Relaxed structures from a DFT study of an adlayer of CH3O on Ni-terminated δ-Ni2Si(100) (axes b < a < c)

They can include metastable forms and reference structures, such as a clean host or a free molecule. Learned potentials proposed many of the starting structures, and made any amorphous part.

A slab (C4H12Ni48O4Si24), relaxed in rev-vdW-DF2 with the first 32 atoms held:
92
Lattice="10.2355 0 0 -0.551 10.2207 0 0 0 25" pbc="T T F"
Ni 0.311 1.679 6
Ni 7.85 4.234 6
Ni 5.154 6.789 6
Ni 2.457 9.344 6
Ni 4.737 0.949 6.646
Ni 2.041 3.504 6.646
Ni 9.58 6.059 6.646
Ni 6.883 8.614 6.646
Si 9.008 0.055 6.872
Si 6.311 2.61 6.872
Si 3.615 5.165 6.872
Si 0.918 7.72 6.872
Si 2.542 1.332 7.232
Si -0.155 3.887 7.232
Si 7.384 6.443 7.232
Si 4.687 8.998 7.232
Ni 8.507 2.226 7.459
Ni 5.81 4.782 7.459
Ni 3.114 7.337 7.459
Ni 0.417 9.892 7.459
Ni 6.777 0.401 8.104
Ni 4.081 2.956 8.104
Ni 1.384 5.511 8.104
Ni 8.923 8.067 8.104
Ni 0.762 2.154 8.508
Ni 8.3 4.709 8.508
Ni 5.604 7.264 8.508
Ni 2.907 9.819 8.508
Ni 9.268 0.329 9.154
Ni 6.571 2.884 9.154
Ni 3.874 5.439 9.154
Ni 1.178 7.994 9.154
Si 4.991 1.216 9.304
Si 2.294 3.771 9.304
Si 9.833 6.326 9.304
Si 7.136 8.881 9.304
Si 8.73 2.463 9.784
Si 6.034 5.019 9.783
Si 3.337 7.574 9.784
Si 0.64 10.129 9.784
Ni 2.77 1.572 9.904
Ni 0.074 4.128 9.904
Ni 7.613 6.683 9.904
Ni 4.916 9.238 9.904
Ni 7.172 0.817 10.531
Ni 4.475 3.372 10.531
Ni 1.778 5.927 10.531
Ni 9.317 8.482 10.531
Ni 0.362 1.734 11.095
Ni 7.901 4.29 11.095
Ni 5.204 6.845 11.095
Ni 2.507 9.4 11.096
Ni 4.719 0.931 11.519
Ni 2.023 3.486 11.518
Ni 9.562 6.041 11.518
Ni 6.865 8.596 11.519
Ni 8.446 2.159 12.174
Si 6.24 2.531 12.221
Ni 5.749 4.715 12.174
Si 3.543 5.086 12.221
Ni 3.053 7.27 12.174
Si 0.846 7.641 12.221
Ni 0.356 9.825 12.175
Si 8.385 10.196 12.221
Si 2.471 1.271 12.255
Si 10.01 3.826 12.254
Si 7.313 6.382 12.255
Si 4.617 8.937 12.255
Ni 6.774 0.39 12.935
Ni 4.077 2.946 12.935
Ni 1.381 5.5 12.935
Ni 8.919 8.055 12.935
O 2.816 1.691 13.92
O 0.12 4.244 13.92
O 7.659 6.799 13.92
O 4.961 9.356 13.92
H 0.185 2.296 14.686
H 7.709 4.853 14.692
H 5.004 7.412 14.699
H 2.311 9.967 14.697
C 3.076 0.781 15.007
C 0.377 3.332 15.005
C 7.918 5.887 15.005
C 5.223 8.446 15.007
H 4.128 0.863 15.309
H 1.422 3.43 15.324
H 8.969 5.973 15.312
H 6.276 8.525 15.305
H 2.417 1.06 15.844
H 9.936 3.594 15.833
H 7.255 6.161 15.841
H 4.568 8.728 15.846

A slab (C4H12Ni48O4Si24), relaxed in rev-vdW-DF2 with the first 32 atoms held:
92
Lattice="10.2355 0 0 -0.551 10.2207 0 0 0 25" pbc="T T F"
Ni 0.311 1.679 6
Ni 7.85 4.234 6
Ni 5.154 6.789 6
Ni 2.457 9.344 6
Ni 4.737 0.949 6.646
Ni 2.041 3.504 6.646
Ni 9.58 6.059 6.646
Ni 6.883 8.614 6.646
Si 9.008 0.055 6.872
Si 6.311 2.61 6.872
Si 3.615 5.165 6.872
Si 0.918 7.72 6.872
Si 2.542 1.332 7.232
Si -0.155 3.887 7.232
Si 7.384 6.443 7.232
Si 4.687 8.998 7.232
Ni 8.507 2.226 7.459
Ni 5.81 4.782 7.459
Ni 3.114 7.337 7.459
Ni 0.417 9.892 7.459
Ni 6.777 0.401 8.104
Ni 4.081 2.956 8.104
Ni 1.384 5.511 8.104
Ni 8.923 8.067 8.104
Ni 0.762 2.154 8.508
Ni 8.3 4.709 8.508
Ni 5.604 7.264 8.508
Ni 2.907 9.819 8.508
Ni 9.268 0.329 9.154
Ni 6.571 2.884 9.154
Ni 3.874 5.439 9.154
Ni 1.178 7.994 9.154
Si 4.988 1.218 9.335
Si 2.298 3.767 9.341
Si 9.836 6.327 9.308
Si 7.136 8.885 9.312
Si 8.733 2.463 9.783
Si 6.043 5.029 9.777
Si 3.34 7.571 9.78
Si 0.638 10.13 9.793
Ni 2.766 1.565 9.929
Ni 0.08 4.13 9.915
Ni 7.624 6.696 9.906
Ni 4.916 9.242 9.917
Ni 7.161 0.822 10.535
Ni 4.476 3.369 10.499
Ni 1.786 5.92 10.532
Ni 9.34 8.517 10.57
Ni 0.391 1.742 11.041
Ni 2.502 9.408 11.034
Ni 7.907 4.277 11.097
Ni 5.192 6.852 11.094
Ni 9.553 6.03 11.521
Ni 6.85 8.589 11.528
Ni 4.731 0.909 11.576
Ni 2.015 3.502 11.582
Ni 5.752 4.724 12.137
Ni 8.477 2.139 12.164
Si 6.272 2.537 12.25
Ni 3.035 7.294 12.168
Si 0.831 7.649 12.157
Ni 0.341 9.832 12.234
Si 8.373 10.172 12.193
Si 2.583 1.369 12.326
Si 10.018 3.813 12.279
Si 3.542 5.117 12.299
Si 7.31 6.379 12.258
Si 4.601 8.935 12.285
Ni 4.105 2.969 12.854
Ni 1.356 5.539 12.949
Ni 6.791 0.385 12.959
Ni 8.906 8.025 12.959
O 1.835 0.66 13.728
O 0.107 4.286 13.94
O 7.643 6.775 13.931
O 4.997 9.348 13.944
H 2.387 9.274 14.491
H 7.734 4.817 14.671
C 2.504 0.01 14.821
H 4.987 7.417 14.751
H 1.52 3.037 14.854
H 10.04 2.538 15.034
C 0.492 3.398 15.007
C 7.869 5.853 15.015
C 5.256 8.446 15.036
H 3.305 0.661 15.207
H 6.32 8.487 15.302
H 8.89 5.983 15.395
H 1.2 10.046 15.601
H 7.137 6.078 15.807
H 0.43 3.965 15.946
H 4.64 8.768 15.89

A slab (C6H18Ni48O6Si24), relaxed in rev-vdW-DF2 with the first 32 atoms held:
102
Lattice="10.2355 0 0 -0.551 10.2207 0 0 0 25" pbc="T T F"
Ni 0.311 1.679 6
Ni 7.85 4.234 6
Ni 5.154 6.789 6
Ni 2.457 9.344 6
Ni 4.737 0.949 6.646
Ni 2.041 3.504 6.646
Ni 9.58 6.059 6.646
Ni 6.883 8.614 6.646
Si 9.008 0.055 6.872
Si 6.311 2.61 6.872
Si 3.615 5.165 6.872
Si 0.918 7.72 6.872
Si 2.542 1.332 7.232
Si -0.155 3.887 7.232
Si 7.384 6.443 7.232
Si 4.687 8.998 7.232
Ni 8.507 2.226 7.459
Ni 5.81 4.782 7.459
Ni 3.114 7.337 7.459
Ni 0.417 9.892 7.459
Ni 6.777 0.401 8.104
Ni 4.081 2.956 8.104
Ni 1.384 5.511 8.104
Ni 8.923 8.067 8.104
Ni 0.762 2.154 8.508
Ni 8.3 4.709 8.508
Ni 5.604 7.264 8.508
Ni 2.907 9.819 8.508
Ni 9.268 0.329 9.154
Ni 6.571 2.884 9.154
Ni 3.874 5.439 9.154
Ni 1.178 7.994 9.154
Si 4.988 1.213 9.313
Si 9.838 6.33 9.306
Si 7.13 8.877 9.339
Si 2.307 3.776 9.404
Si 8.749 2.476 9.765
Si 6.019 5.033 9.781
Si 3.342 7.548 9.79
Si 0.63 10.146 9.786
Ni 2.771 1.568 9.931
Ni 0.089 4.144 9.92
Ni 7.636 6.691 9.923
Ni 4.905 9.238 9.914
Ni 7.171 0.808 10.516
Ni 4.472 3.321 10.555
Ni 1.785 5.917 10.582
Ni 9.324 8.541 10.563
Ni 0.447 1.804 11.031
Ni 5.249 6.919 11.01
Ni 2.498 9.386 10.98
Ni 7.857 4.298 11.103
Ni 4.699 0.894 11.548
Ni 9.557 6.02 11.528
Ni 6.894 8.601 11.59
Ni 2.069 3.571 11.688
Si 6.31 2.619 12.028
Si 0.866 7.695 11.993
Ni 8.523 2.157 12.096
Ni 5.639 4.813 12.149
Ni 3.082 7.207 12.138
Ni 0.352 9.859 12.201
Si 2.601 1.416 12.322
Si -0.196 3.836 12.295
Si 7.293 6.376 12.281
Si 4.749 9.049 12.323
Si 8.38 10.182 12.288
Si 3.476 5.028 12.828
Ni 6.777 0.481 12.89
Ni 4.235 2.877 13.012
Ni 8.972 8.005 12.955
Ni 1.192 5.699 13.095
O 1.953 0.551 13.673
O 4.062 8.206 13.658
O 7.749 6.734 13.942
O 0.043 4.221 13.981
O 2.833 5.534 14.381
H 6.069 0.937 14.547
H 0.542 1.799 14.584
H 8.258 4.259 14.557
O 4.415 2.24 14.775
H 3.424 9.851 14.798
C 1.349 1.101 14.854
H 6.494 8.143 14.854
H 2.451 8.35 14.95
C 3.467 8.755 14.85
C 9.265 4.285 15.001
H 5.966 6.43 14.981
C 6.836 7.106 14.993
C 5.636 1.809 15.209
H 6.435 2.579 15.199
H 0.93 0.261 15.428
H 2.134 1.613 15.43
H 2.089 3.894 15.452
C 2.748 4.762 15.591
H 9.393 5.217 15.568
H 9.395 3.418 15.669
H 4.076 8.435 15.711
H 3.747 4.401 15.87
H 7.376 7.015 15.947
H 5.572 1.361 16.223
H 2.339 5.42 16.372

A slab (C6H18Ni48O6Si24), relaxed in rev-vdW-DF2 with the first 32 atoms held:
102
Lattice="10.2355 0 0 -0.551 10.2207 0 0 0 25" pbc="T T F"
Ni 0.311 1.679 6
Ni 7.85 4.234 6
Ni 5.154 6.789 6
Ni 2.457 9.344 6
Ni 4.737 0.949 6.646
Ni 2.041 3.504 6.646
Ni 9.58 6.059 6.646
Ni 6.883 8.614 6.646
Si 9.008 0.055 6.872
Si 6.311 2.61 6.872
Si 3.615 5.165 6.872
Si 0.918 7.72 6.872
Si 2.542 1.332 7.232
Si -0.155 3.887 7.232
Si 7.384 6.443 7.232
Si 4.687 8.998 7.232
Ni 8.507 2.226 7.459
Ni 5.81 4.782 7.459
Ni 3.114 7.337 7.459
Ni 0.417 9.892 7.459
Ni 6.777 0.401 8.104
Ni 4.081 2.956 8.104
Ni 1.384 5.511 8.104
Ni 8.923 8.067 8.104
Ni 0.762 2.154 8.508
Ni 8.3 4.709 8.508
Ni 5.604 7.264 8.508
Ni 2.907 9.819 8.508
Ni 9.268 0.329 9.154
Ni 6.571 2.884 9.154
Ni 3.874 5.439 9.154
Ni 1.178 7.994 9.154
Si 2.302 3.772 9.311
Si 7.144 8.883 9.311
Si 4.993 1.222 9.371
Si 9.835 6.332 9.369
Si 8.702 2.482 9.788
Si 6.049 5.004 9.798
Si 3.309 7.592 9.788
Si 0.655 10.115 9.798
Ni 2.766 1.58 9.911
Ni 0.087 4.127 9.916
Ni 7.608 6.691 9.91
Ni 4.929 9.237 9.917
Ni 7.186 0.774 10.521
Ni 4.476 3.383 10.548
Ni 1.793 5.885 10.521
Ni 9.319 8.493 10.549
Ni 8.001 4.402 11.024
Ni 2.606 9.51 11.026
Ni 0.278 1.702 11.062
Ni 5.124 6.811 11.062
Ni 1.979 3.43 11.531
Ni 6.823 8.542 11.532
Ni 4.798 0.987 11.624
Ni 9.641 6.098 11.622
Si 8.991 0.076 12.043
Si 3.601 5.184 12.044
Ni 5.841 4.621 12.147
Ni 0.446 9.735 12.146
Ni 8.311 2.257 12.188
Ni 2.922 7.365 12.187
Si 2.585 1.356 12.309
Si 9.995 3.803 12.293
Si 7.43 6.467 12.307
Si 4.603 8.913 12.294
Si 6.149 2.424 12.84
Si 0.76 7.536 12.83
Ni 6.894 0.271 12.937
Ni 3.939 3.107 12.95
Ni 1.502 5.38 12.935
Ni 8.783 8.22 12.952
O 1.928 0.621 13.742
O 6.778 5.732 13.742
O 0.23 4.174 13.946
O 5.073 9.282 13.948
O 5.288 2.5 14.396
O -0.093 7.611 14.39
H 0.172 1.481 14.491
H 5.025 6.566 14.524
H 4.155 0.267 14.84
C 1.237 1.375 14.757
H 9.008 5.387 14.847
C 6.099 6.487 14.764
H 6.526 7.498 14.834
H 1.684 2.376 14.853
C 9.597 4.481 15.047
C 4.203 9.59 15.047
H 8.922 3.626 15.214
H 3.538 8.729 15.224
H 6.561 3.832 15.387
H 1.163 8.959 15.381
C 5.735 3.137 15.596
C 0.376 8.222 15.595
H 1.329 0.83 15.707
H 6.228 5.957 15.719
H -0.006 4.635 15.934
H 4.836 9.76 15.931
H 4.898 3.688 16.047
H -0.466 8.717 16.099
H 6.082 2.36 16.299
H 0.784 7.436 16.253

A slab (C6H18Ni48O6Si24), relaxed in rev-vdW-DF2 with the first 32 atoms held:
102
Lattice="10.2355 0 0 -0.551 10.2207 0 0 0 25" pbc="T T F"
Ni 0.311 1.679 6
Ni 7.85 4.234 6
Ni 5.154 6.789 6
Ni 2.457 9.344 6
Ni 4.737 0.949 6.646
Ni 2.041 3.504 6.646
Ni 9.58 6.059 6.646
Ni 6.883 8.614 6.646
Si 9.008 0.055 6.872
Si 6.311 2.61 6.872
Si 3.615 5.165 6.872
Si 0.918 7.72 6.872
Si 2.542 1.332 7.232
Si -0.155 3.887 7.232
Si 7.384 6.443 7.232
Si 4.687 8.998 7.232
Ni 8.507 2.226 7.459
Ni 5.81 4.782 7.459
Ni 3.114 7.337 7.459
Ni 0.417 9.892 7.459
Ni 6.777 0.401 8.104
Ni 4.081 2.956 8.104
Ni 1.384 5.511 8.104
Ni 8.923 8.067 8.104
Ni 0.762 2.154 8.508
Ni 8.3 4.709 8.508
Ni 5.604 7.264 8.508
Ni 2.907 9.819 8.508
Ni 9.268 0.329 9.154
Ni 6.571 2.884 9.154
Ni 3.874 5.439 9.154
Ni 1.178 7.994 9.154
Si 4.992 1.211 9.313
Si 2.291 3.769 9.331
Si 9.827 6.34 9.342
Si 7.147 8.88 9.437
Si 8.754 2.445 9.771
Si 6.047 5.035 9.778
Si 3.348 7.574 9.788
Si 0.62 10.141 9.787
Ni 2.784 1.579 9.912
Ni 0.088 4.16 9.916
Ni 4.911 9.237 9.941
Ni 7.615 6.684 9.982
Ni 7.137 0.807 10.515
Ni 4.478 3.405 10.568
Ni 1.818 5.955 10.562
Ni 9.324 8.49 10.57
Ni 0.43 1.802 10.997
Ni 7.935 4.225 11.038
Ni 5.245 6.918 11.008
Ni 2.482 9.4 10.995
Ni 4.676 0.923 11.554
Ni 2.031 3.506 11.589
Ni 9.567 5.997 11.583
Ni 6.913 8.619 11.731
Si 6.321 2.585 11.976
Si 0.897 7.682 12.044
Ni 5.775 4.772 12.139
Si 3.55 5.087 12.141
Ni 0.289 9.894 12.145
Ni 8.55 2.058 12.164
Ni 3.094 7.272 12.216
Si 2.592 1.401 12.306
Si 10.021 3.787 12.304
Si 7.466 6.474 12.393
Si 4.73 9.055 12.357
Ni 6.707 0.518 12.893
Si 8.336 10.126 12.864
Ni 4.175 2.974 12.998
Ni 1.365 5.532 12.962
Ni 9.084 7.943 13.008
O 1.914 0.616 13.67
O 6.796 5.548 13.709
O 4.023 8.279 13.744
O 0.237 4.197 13.955
O 8.717 9.411 14.448
H 5.949 1.142 14.597
H 0.491 1.781 14.668
H 5.446 6.839 14.667
O 4.445 2.613 14.793
C 1.42 1.228 14.877
H 9.162 5.52 14.911
C 6.111 5.995 14.896
H 2.311 8.65 14.866
C 3.385 8.883 14.887
H 3.52 9.972 14.875
C 9.581 4.511 15.041
H 8.761 3.775 15.067
C 5.613 2.039 15.243
H 6.482 2.731 15.24
H 6.775 9.036 15.153
H 2.194 1.906 15.266
H 5.52 5.146 15.269
C 7.772 9.334 15.521
H 1.211 0.418 15.588
H 6.863 6.291 15.645
H 3.843 8.452 15.792
H 8.245 0.099 16.011
H -0.069 4.462 15.97
H 8.136 8.593 16.248
H 5.487 1.63 16.268

A slab (C6H18Ni48O6Si24), relaxed in rev-vdW-DF2 with the first 32 atoms held:
102
Lattice="10.2355 0 0 -0.551 10.2207 0 0 0 25" pbc="T T F"
Ni 0.311 1.679 6
Ni 7.85 4.234 6
Ni 5.154 6.789 6
Ni 2.457 9.344 6
Ni 4.737 0.949 6.646
Ni 2.041 3.504 6.646
Ni 9.58 6.059 6.646
Ni 6.883 8.614 6.646
Si 9.008 0.055 6.872
Si 6.311 2.61 6.872
Si 3.615 5.165 6.872
Si 0.918 7.72 6.872
Si 2.542 1.332 7.232
Si -0.155 3.887 7.232
Si 7.384 6.443 7.232
Si 4.687 8.998 7.232
Ni 8.507 2.226 7.459
Ni 5.81 4.782 7.459
Ni 3.114 7.337 7.459
Ni 0.417 9.892 7.459
Ni 6.777 0.401 8.104
Ni 4.081 2.956 8.104
Ni 1.384 5.511 8.104
Ni 8.923 8.067 8.104
Ni 0.762 2.154 8.508
Ni 8.3 4.709 8.508
Ni 5.604 7.264 8.508
Ni 2.907 9.819 8.508
Ni 9.268 0.329 9.154
Ni 6.571 2.884 9.154
Ni 3.874 5.439 9.154
Ni 1.178 7.994 9.154
Si 4.983 1.208 9.251
Si 9.839 6.335 9.329
Si 2.302 3.778 9.406
Si 7.134 8.876 9.358
Si 8.762 2.47 9.766
Si 6.03 5.046 9.77
Si 3.339 7.542 9.798
Si 0.614 10.145 9.796
Ni 2.765 1.568 9.903
Ni 0.09 4.151 9.92
Ni 7.64 6.699 9.938
Ni 4.904 9.233 9.893
Ni 7.195 0.786 10.536
Ni 4.468 3.346 10.531
Ni 1.79 5.909 10.588
Ni 9.308 8.54 10.575
Ni 0.474 1.831 11.035
Ni 5.255 6.914 11.022
Ni 2.45 9.354 10.995
Ni 7.917 4.329 11.088
Ni 4.657 0.86 11.445
Ni 9.589 6.04 11.562
Ni 6.84 8.654 11.626
Ni 2.135 3.546 11.705
Si 6.363 2.658 11.783
Si 0.867 7.712 12.046
Ni 8.545 2.167 12.111
Ni 5.702 4.8 12.151
Ni 3.083 7.177 12.15
Ni 0.286 9.889 12.213
Si 2.593 1.383 12.313
Si -0.147 3.837 12.298
Si 7.308 6.415 12.293
Si 4.684 9.037 12.29
Si 8.276 10.199 12.412
Si 3.561 4.981 12.797
Ni 6.574 0.656 12.954
Ni 4.379 2.743 12.979
Ni 8.947 8.036 12.971
Ni 1.26 5.656 13.097
O 1.967 0.532 13.693
O 4.064 8.222 13.668
O 0.113 4.197 13.996
O 7.731 6.759 13.968
O 5.368 1.553 14.298
O 2.928 5.431 14.382
H 8.331 4.401 14.54
H 0.743 1.953 14.631
H 2.376 8.682 14.794
C 1.372 1.084 14.875
H 6.474 8.17 14.875
C 3.47 8.729 14.878
C 9.326 4.33 15
H 5.925 6.463 14.967
C 6.803 7.128 15.005
H 3.789 9.77 15.04
H 6.64 3.043 15.062
H 2.814 3.499 15.189
H 0.756 0.297 15.334
C 6.016 2.192 15.391
C 2.903 4.551 15.509
H 2.173 1.382 15.57
H 9.52 5.24 15.585
H 9.369 3.444 15.655
H 3.804 8.081 15.703
H 6.664 1.472 15.925
H 7.324 7.018 15.968
H 5.259 2.573 16.102
H 3.837 4.675 16.081
H 2.045 4.813 16.145

A slab (C8H24Ni48O8Si24), relaxed in rev-vdW-DF2 with the first 32 atoms held:
112
Lattice="10.2355 0 0 -0.551 10.2207 0 0 0 25" pbc="T T F"
Ni 0.311 1.679 6
Ni 7.85 4.234 6
Ni 5.154 6.789 6
Ni 2.457 9.344 6
Ni 4.737 0.949 6.646
Ni 2.041 3.504 6.646
Ni 9.58 6.059 6.646
Ni 6.883 8.614 6.646
Si 9.008 0.055 6.872
Si 6.311 2.61 6.872
Si 3.615 5.165 6.872
Si 0.918 7.72 6.872
Si 2.542 1.332 7.232
Si -0.155 3.887 7.232
Si 7.384 6.443 7.232
Si 4.687 8.998 7.232
Ni 8.507 2.226 7.459
Ni 5.81 4.782 7.459
Ni 3.114 7.337 7.459
Ni 0.417 9.892 7.459
Ni 6.777 0.401 8.104
Ni 4.081 2.956 8.104
Ni 1.384 5.511 8.104
Ni 8.923 8.067 8.104
Ni 0.762 2.154 8.508
Ni 8.3 4.709 8.508
Ni 5.604 7.264 8.508
Ni 2.907 9.819 8.508
Ni 9.268 0.329 9.154
Ni 6.571 2.884 9.154
Ni 3.874 5.439 9.154
Ni 1.178 7.994 9.154
Si 4.996 1.222 9.295
Si 9.838 6.331 9.31
Si 2.297 3.773 9.417
Si 7.139 8.885 9.425
Si 8.754 2.441 9.777
Si 6.01 5.044 9.782
Si 3.357 7.554 9.8
Si 0.61 10.138 9.804
Ni 2.796 1.571 9.914
Ni 0.076 4.142 9.917
Ni 7.628 6.687 9.915
Ni 4.914 9.267 9.913
Ni 1.794 5.924 10.548
Ni 7.201 0.787 10.608
Ni 4.449 3.407 10.602
Ni 9.293 8.485 10.599
Ni 0.479 1.838 10.964
Ni 7.896 4.285 10.976
Ni 5.308 6.975 10.98
Ni 2.462 9.369 11.011
Ni 4.697 0.904 11.528
Ni 9.519 6.007 11.529
Ni 2.118 3.493 11.727
Ni 6.889 8.683 11.742
Si 6.342 2.65 11.803
Si 0.929 7.728 11.963
Ni 8.554 2.091 12.117
Ni 5.684 4.819 12.129
Ni 3.162 7.173 12.197
Ni 0.223 9.923 12.203
Si 2.575 1.338 12.299
Si -0.07 3.923 12.32
Si 7.433 6.523 12.316
Si 4.705 9.043 12.304
Si 3.494 4.973 12.797
Si 8.244 10.125 12.834
Ni 1.298 5.621 12.886
Ni 9.084 7.964 13.031
Ni 6.511 0.706 13.135
Ni 4.324 2.718 13.109
O 1.953 0.518 13.687
O 9.52 3.036 13.661
O 6.782 5.666 13.665
O 4.122 8.259 13.727
O 8.174 0.362 14.406
O 5.161 1.469 14.407
O 3.889 4.425 14.415
H 0.468 5.894 14.515
H 8.139 4.27 14.635
H 2.381 8.856 14.697
H 0.848 1.892 14.812
H 5.584 6.976 14.771
O 9.303 7.442 14.822
C 8.905 3.52 14.867
C 6.369 6.226 14.93
C 3.457 8.773 14.894
C 1.537 1.049 14.953
H 3.857 9.768 15.138
H 1.992 4.063 15.231
C 0.176 6.754 15.24
H 1.084 7.378 15.345
H 8.459 2.651 15.366
H 6.054 3.082 15.423
H 7.257 6.677 15.398
H 1.026 0.24 15.496
H 2.431 1.368 15.512
H 9.682 3.962 15.511
C 2.974 4.483 15.51
H 5.975 5.401 15.538
C 5.609 2.088 15.604
H 8.309 9.025 15.629
H 6.531 9.256 15.599
C 7.504 9.773 15.593
H 3.638 8.06 15.716
H 2.837 5.53 15.827
H 6.358 1.458 16.11
H -0.006 6.234 16.206
H 4.753 2.216 16.293
H 3.395 3.907 16.348
H 8.115 0.222 16.465

A slab (C8H24Ni48O8Si24), relaxed in rev-vdW-DF2 with the first 32 atoms held:
112
Lattice="10.2355 0 0 -0.551 10.2207 0 0 0 25" pbc="T T F"
Ni 0.311 1.679 6
Ni 7.85 4.234 6
Ni 5.154 6.789 6
Ni 2.457 9.344 6
Ni 4.737 0.949 6.646
Ni 2.041 3.504 6.646
Ni 9.58 6.059 6.646
Ni 6.883 8.614 6.646
Si 9.008 0.055 6.872
Si 6.311 2.61 6.872
Si 3.615 5.165 6.872
Si 0.918 7.72 6.872
Si 2.542 1.332 7.232
Si -0.155 3.887 7.232
Si 7.384 6.443 7.232
Si 4.687 8.998 7.232
Ni 8.507 2.226 7.459
Ni 5.81 4.782 7.459
Ni 3.114 7.337 7.459
Ni 0.417 9.892 7.459
Ni 6.777 0.401 8.104
Ni 4.081 2.956 8.104
Ni 1.384 5.511 8.104
Ni 8.923 8.067 8.104
Ni 0.762 2.154 8.508
Ni 8.3 4.709 8.508
Ni 5.604 7.264 8.508
Ni 2.907 9.819 8.508
Ni 9.268 0.329 9.154
Ni 6.571 2.884 9.154
Ni 3.874 5.439 9.154
Ni 1.178 7.994 9.154
Si 4.991 1.215 9.273
Si 9.838 6.327 9.288
Si 2.303 3.772 9.393
Si 7.139 8.88 9.416
Si 8.759 2.466 9.741
Si 6.012 5.049 9.792
Si 3.348 7.544 9.797
Si 0.611 10.155 9.789
Ni 2.789 1.571 9.902
Ni 0.099 4.149 9.908
Ni 7.644 6.685 9.914
Ni 4.908 9.242 9.896
Ni 7.162 0.761 10.582
Ni 4.452 3.401 10.566
Ni 9.302 8.515 10.579
Ni 1.827 5.873 10.652
Ni 0.466 1.826 11.019
Ni 7.88 4.329 11.038
Ni 5.331 6.979 10.977
Ni 2.469 9.401 10.988
Ni 4.699 0.885 11.488
Ni 9.591 6.005 11.507
Ni 2.081 3.531 11.688
Ni 6.937 8.679 11.736
Si 6.329 2.706 11.78
Si 0.952 7.769 11.827
Ni 8.529 2.133 12.026
Ni 3.167 7.203 12.147
Ni 5.6 4.847 12.201
Ni 0.261 9.911 12.22
Si 2.586 1.369 12.298
Si -0.187 3.825 12.278
Si 7.429 6.504 12.303
Si 4.763 9.071 12.289
Si 3.392 4.996 12.805
Si 8.281 10.191 12.768
Ni 4.275 2.79 12.989
Ni 9.088 7.95 13
Ni 6.505 0.793 13.092
Ni 1.08 5.935 13.217
O 1.957 0.551 13.7
O 6.778 5.671 13.688
O 4.142 8.261 13.674
O 0.092 4.082 13.957
O 8.18 0.389 14.36
O 5.213 1.697 14.378
O 2.82 5.454 14.402
O -0.238 6.957 14.413
H 8.382 4.511 14.608
H 2.424 8.911 14.649
H 1.071 2.194 14.656
H 5.777 7.184 14.738
C 3.495 8.791 14.845
C 1.472 1.198 14.888
C 6.337 6.258 14.924
H 6.513 3.23 14.993
C 9.3 4.025 14.961
H 7.802 8.671 15.129
H 3.927 9.773 15.096
H 9.09 2.968 15.198
H 3.083 3.555 15.245
H 0.68 0.57 15.32
C 5.888 2.417 15.402
H 5.688 5.527 15.424
C 2.788 4.578 15.534
H 0.525 8.564 15.532
C 7.52 9.688 15.452
H 2.308 1.285 15.601
H 7.221 6.458 15.552
C 0.186 7.517 15.636
H 3.649 8.066 15.659
H 6.481 9.674 15.819
H 9.669 4.546 15.857
H 6.542 1.742 15.984
H 1.772 4.551 15.951
H 5.148 2.86 16.094
H 1.021 6.931 16.065
H 3.487 4.958 16.298
H 8.189 10.012 16.266
H 9.586 7.505 16.366
